Relaxed structures: P63mc CdSe(11-20) on Pnma Ca2SiO4(100)

2 cells of CdSe(11-20) on 3 of Ca2SiO4(100), with [0001] along [010]; the film is strained by +1.5% and −4.3% in the plane and +1.4% along its normal. The learned potential PET-MAD placed the film on the substrate, for up to three pairs of terminations. DFT then relaxed up to 6 Å on each side of the interface, with the rest of the substrate held and the rest of the film rigid, and the same atoms of each slab alone.

The interface (48 Ca, 44 Cd, 96 O, 44 Se and 24 Si atoms), relaxed in r2SCAN+rVV10:
256
Lattice="0 6.7451 0 -15.2169 0 0 0 0 60.48" pbc="T T F"
Ca -12.927 5.062 7.613
Ca -7.854 5.062 7.613
Ca -2.782 5.062 7.613
O -13.689 0.314 7.971
O -8.616 0.314 7.971
O -3.544 0.314 7.971
O -13.685 3.062 7.973
O -8.613 3.062 7.973
O -3.54 3.062 7.973
Si -13.109 1.687 8.669
Si -8.037 1.687 8.669
Si -2.964 1.687 8.669
O -11.512 1.685 8.871
O -6.439 1.685 8.871
O -1.367 1.685 8.871
O -11.624 5.06 9.306
O -6.552 5.06 9.306
O -1.479 5.06 9.306
Ca -10.201 0.055 9.742
Ca -5.129 0.055 9.742
Ca -0.057 0.055 9.742
Ca -10.2 3.319 9.739
Ca -5.128 3.319 9.739
Ca -0.056 3.319 9.739
O -13.809 1.686 10.185
O -8.737 1.686 10.185
O -3.665 1.686 10.185
O -13.942 5.059 10.7
O -8.87 5.059 10.7
O -3.797 5.059 10.7
Si -12.326 5.059 10.828
Si -7.254 5.059 10.828
Si -2.182 5.059 10.828
O -11.675 3.753 11.561
O -6.603 3.753 11.561
O -1.531 3.753 11.561
O -11.676 6.364 11.563
O -6.604 6.364 11.563
O -1.532 6.364 11.563
Ca -12.646 1.687 12.132
Ca -7.573 1.687 12.132
Ca -2.501 1.687 12.132
Ca -15.164 5.059 12.83
Ca -10.091 5.059 12.83
Ca -5.019 5.059 12.83
O -14.189 0.372 13.46
O -9.117 0.372 13.46
O -4.044 0.372 13.46
O -14.189 3 13.46
O -9.117 3 13.46
O -4.044 3 13.46
Si -14.851 1.686 14.199
O -11.405 1.686 14.241
Si -9.779 1.686 14.199
O -6.332 1.686 14.241
Si -4.707 1.686 14.199
O -1.26 1.686 14.241
O -11.171 5.059 14.843
O -6.099 5.059 14.843
O -1.026 5.059 14.843
Ca -12.681 0 15.28
Ca -7.609 0 15.28
Ca -2.536 0 15.28
Ca -12.681 3.373 15.28
Ca -7.609 3.373 15.28
Ca -2.536 3.373 15.28
O -14.191 1.686 15.718
O -9.118 1.686 15.718
O -4.046 1.686 15.718
O -13.957 5.059 16.319
O -8.884 5.059 16.319
O -3.812 5.059 16.319
Si -10.511 5.059 16.362
Si -5.438 5.059 16.362
Si -0.366 5.059 16.362
O -11.173 3.745 17.101
O -6.1 3.745 17.101
O -1.028 3.745 17.101
O -11.173 6.373 17.101
O -6.1 6.373 17.101
O -1.028 6.373 17.101
Ca -10.198 1.686 17.731
Ca -5.126 1.686 17.731
Ca -0.053 1.686 17.731
Ca -12.734 5.059 18.417
Ca -7.662 5.059 18.417
Ca -2.59 5.059 18.417
O -13.709 0.372 19.047
O -8.636 0.372 19.047
O -3.564 0.372 19.047
O -13.709 3 19.047
O -8.636 3 19.047
O -3.564 3 19.047
Si -13.047 1.686 19.786
O -11.421 1.686 19.828
Si -7.974 1.686 19.786
O -6.348 1.686 19.828
Si -2.902 1.686 19.786
O -1.276 1.686 19.828
O -11.654 5.059 20.43
O -6.582 5.059 20.43
O -1.51 5.059 20.43
Ca -10.145 0 20.867
Ca -5.072 0 20.867
Ca 0 0 20.867
Ca -10.145 3.373 20.867
Ca -5.072 3.373 20.867
Ca 0 3.373 20.867
O -13.707 1.686 21.305
O -8.635 1.686 21.305
O -3.563 1.686 21.305
O -13.941 5.059 21.906
Si -12.315 5.059 21.948
O -8.869 5.059 21.906
Si -7.243 5.059 21.948
O -3.796 5.059 21.906
Si -2.17 5.059 21.948
O -11.653 3.745 22.687
O -6.581 3.745 22.687
O -1.508 3.745 22.687
O -11.653 6.373 22.687
O -6.581 6.373 22.687
O -1.508 6.373 22.687
Ca -12.627 1.686 23.317
Ca -7.555 1.686 23.317
Ca -2.483 1.686 23.317
Ca -5.006 5.044 23.973
Ca -15.184 5.071 24.019
Ca -10.083 5.052 23.997
O -9.162 0.386 24.568
O -4.027 0.365 24.609
O -9.129 2.989 24.585
O -4.018 2.992 24.612
O -14.21 0.386 24.656
O -14.242 2.995 24.661
Si -9.773 1.692 25.34
O -6.311 1.668 25.339
Si -4.694 1.681 25.329
Si -14.894 1.68 25.396
O -11.396 1.716 25.512
O -1.298 1.67 25.462
O -11.361 5.093 25.885
O -6 4.997 25.983
O -1.122 5.099 26.013
Ca -7.567 6.669 26.303
Ca -12.801 3.433 26.448
Ca -7.526 3.358 26.385
Ca -2.609 6.718 26.423
Ca -12.739 0.016 26.478
Ca -2.584 3.392 26.478
O -9.025 1.664 26.835
O -14.244 1.673 26.937
O -4.054 1.684 26.866
O -8.926 4.991 26.96
Si -10.484 5.034 27.268
O -14.027 5.143 27.371
Si -0.406 5.032 27.511
Si -5.481 5.062 27.566
O -3.827 5.095 27.61
O -0.925 3.625 28.135
O -11.115 3.742 28.093
O -6.13 6.471 28.069
O -6.055 3.678 28.218
O -10.931 6.359 28.163
O -1.137 6.297 28.35
Ca -10.246 1.721 28.607
Ca -5.268 1.652 28.722
Ca -0.236 1.608 28.824
Cd -2.763 5.33 29.689
Cd -11.428 5.143 30.033
Se -13.315 0.075 30.606
Se -2.448 2.886 30.59
Se -4.859 6.476 30.978
Se -9.97 3.261 31.079
Cd -12.133 2.072 31.714
Cd -4.377 2.003 32.037
Se -9.027 6.504 32.712
Se -1.463 6.469 32.757
Cd -1.221 2.33 32.948
Se -13.991 3.329 33.029
Cd -6.482 5.88 32.966
Cd -14.16 6.005 33.064
Se -6.34 3.24 33.154
Cd -8.762 2.26 33.298
Cd -10.076 5.931 35.038
Se -2.521 3.238 35.106
Cd -2.542 5.908 35.069
Cd -12.751 2.5 35.227
Se -10.227 3.286 35.216
Se -12.684 6.613 35.159
Se -5.122 6.582 35.181
Cd -5.032 2.464 35.327
Cd -8.961 2.521 37.36
Cd -1.353 2.521 37.36
Se -14.034 3.259 37.36
Se -6.426 3.259 37.36
Cd -14.034 5.893 37.361
Cd -6.426 5.893 37.361
Se -8.962 6.632 37.361
Se -1.354 6.632 37.361
Cd -12.766 2.521 39.555
Cd -5.157 2.521 39.555
Se -10.23 3.259 39.555
Se -2.622 3.259 39.555
Cd -10.23 5.893 39.556
Cd -2.622 5.893 39.556
Se -12.766 6.632 39.556
Se -5.158 6.632 39.556
Se -14.034 3.259 41.75
Se -6.426 3.259 41.75
Cd -8.961 2.521 41.75
Cd -1.353 2.521 41.75
Cd -14.034 5.893 41.751
Cd -6.426 5.893 41.751
Se -8.962 6.632 41.751
Se -1.354 6.632 41.751
Cd -12.766 2.521 43.945
Cd -5.157 2.521 43.945
Se -10.23 3.259 43.945
Se -2.622 3.259 43.945
Cd -10.23 5.893 43.946
Cd -2.622 5.893 43.946
Se -12.766 6.632 43.946
Se -5.158 6.632 43.946
Cd -8.961 2.521 46.14
Cd -1.353 2.521 46.14
Se -14.034 3.259 46.14
Se -6.426 3.259 46.14
Cd -14.034 5.893 46.141
Cd -6.426 5.893 46.141
Se -8.962 6.632 46.141
Se -1.354 6.632 46.141
Cd -12.738 2.492 48.285
Cd -5.129 2.492 48.285
Cd -10.253 5.866 48.287
Cd -2.645 5.866 48.287
Se -10.206 3.231 48.362
Se -2.598 3.231 48.362
Se -12.788 6.602 48.362
Se -5.18 6.602 48.362
Se -14.006 3.228 50.48
Se -6.397 3.228 50.48
Se -8.989 6.6 50.483
Se -1.381 6.6 50.483
Cd -8.955 2.506 50.609
Cd -1.346 2.506 50.609
Cd -14.036 5.877 50.608
Cd -6.427 5.877 50.608
Cd -12.319 2.179 52.171
Cd -4.71 2.179 52.171
Cd -10.672 5.556 52.178
Cd -3.063 5.556 52.178
Se -10.059 3.16 52.884
Se -2.451 3.16 52.884
Se -12.936 6.53 52.886
Se -5.327 6.53 52.886

The strained slab of P63mc CdSe(11-20) alone (44 Cd and 44 Se atoms), relaxed in r2SCAN+rVV10:
88
Lattice="0 6.7451 0 -15.2169 0 0 0 0 35.84" pbc="T T F"
Se -10.058 3.165 6.785
Se -2.449 3.165 6.785
Se -12.929 6.535 6.784
Se -5.321 6.535 6.784
Cd -12.317 2.183 7.497
Cd -4.708 2.183 7.497
Cd -10.667 5.559 7.491
Cd -3.058 5.559 7.491
Cd -8.953 2.514 9.061
Cd -1.344 2.514 9.061
Cd -14.031 5.886 9.063
Cd -6.422 5.886 9.063
Se -14.004 3.237 9.19
Se -6.396 3.237 9.19
Se -8.984 6.609 9.187
Se -1.376 6.609 9.187
Se -10.202 3.238 11.311
Se -2.594 3.238 11.311
Se -12.786 6.609 11.312
Se -5.177 6.609 11.312
Cd -12.734 2.5 11.384
Cd -5.126 2.5 11.384
Cd -10.25 5.873 11.383
Cd -2.642 5.873 11.383
Cd -8.959 2.528 13.53
Cd -1.35 2.528 13.53
Se -14.032 3.266 13.53
Se -6.423 3.266 13.53
Cd -14.032 5.899 13.531
Cd -6.423 5.899 13.531
Se -8.96 6.638 13.531
Se -1.351 6.638 13.531
Cd -12.763 2.528 15.726
Cd -5.154 2.528 15.726
Se -10.227 3.266 15.725
Se -2.619 3.266 15.725
Cd -10.228 5.899 15.726
Cd -2.619 5.899 15.726
Se -12.764 6.638 15.726
Se -5.155 6.638 15.726
Cd -8.959 2.528 17.921
Cd -1.35 2.528 17.921
Se -14.032 3.266 17.92
Se -6.423 3.266 17.92
Cd -14.032 5.899 17.921
Cd -6.423 5.899 17.921
Se -8.96 6.638 17.921
Se -1.351 6.638 17.921
Cd -12.763 2.528 20.116
Cd -5.154 2.528 20.116
Se -10.227 3.266 20.115
Se -2.619 3.266 20.115
Cd -10.228 5.899 20.116
Cd -2.619 5.899 20.116
Se -12.764 6.638 20.116
Se -5.155 6.638 20.116
Cd -8.959 2.528 22.311
Cd -1.35 2.528 22.311
Se -14.032 3.266 22.31
Se -6.423 3.266 22.31
Cd -14.032 5.899 22.311
Cd -6.423 5.899 22.311
Se -8.96 6.638 22.311
Se -1.351 6.638 22.311
Cd -12.735 2.499 24.455
Cd -5.127 2.499 24.455
Se -10.204 3.238 24.532
Se -2.595 3.238 24.532
Cd -10.25 5.873 24.457
Cd -2.642 5.873 24.457
Se -12.786 6.609 24.532
Se -5.177 6.609 24.532
Se -14.003 3.235 26.65
Se -6.395 3.235 26.65
Se -8.986 6.607 26.653
Se -1.378 6.607 26.653
Cd -8.952 2.513 26.779
Cd -1.344 2.513 26.779
Cd -14.033 5.884 26.778
Cd -6.425 5.884 26.778
Cd -12.316 2.186 28.341
Cd -4.707 2.186 28.341
Cd -10.669 5.563 28.349
Cd -3.061 5.563 28.349
Se -10.056 3.167 29.054
Se -2.448 3.167 29.054
Se -12.933 6.537 29.056
Se -5.325 6.537 29.056
